Relaxed structures from a DFT study of gaseous BEt; name: ethylboron

They can include metastable forms and fragments. An ion may have rearranged or come apart. Learned potentials proposed many of the starting structures.

The neutral form of BEt (1 B, 2 C and 5 H atoms, singlet), relaxed in ωB97X-D3(BJ):
8
pbc="F F F"
B -1.719 0.495 -0.706
C 0.305 -0.554 0.494
C -0.198 0.542 -0.465
H -0.169 -0.466 1.474
H 1.384 -0.481 0.634
H 0.081 -1.55 0.106
H 0.283 0.464 -1.453
H 0.033 1.549 -0.083

The cation of BEt (1 B, 2 C and 5 H atoms, charge +1, doublet), relaxed in ωB97X-D3(BJ):
8
pbc="F F F"
B -1.098 -0.345 -0.725
C 0.258 -0.449 0.468
C -0.117 0.73 -0.508
H 0.113 -0.22 1.522
H 1.197 -0.945 0.231
H -0.516 -1.33 0.314
H 0.617 0.919 -1.291
H -0.452 1.64 -0.012
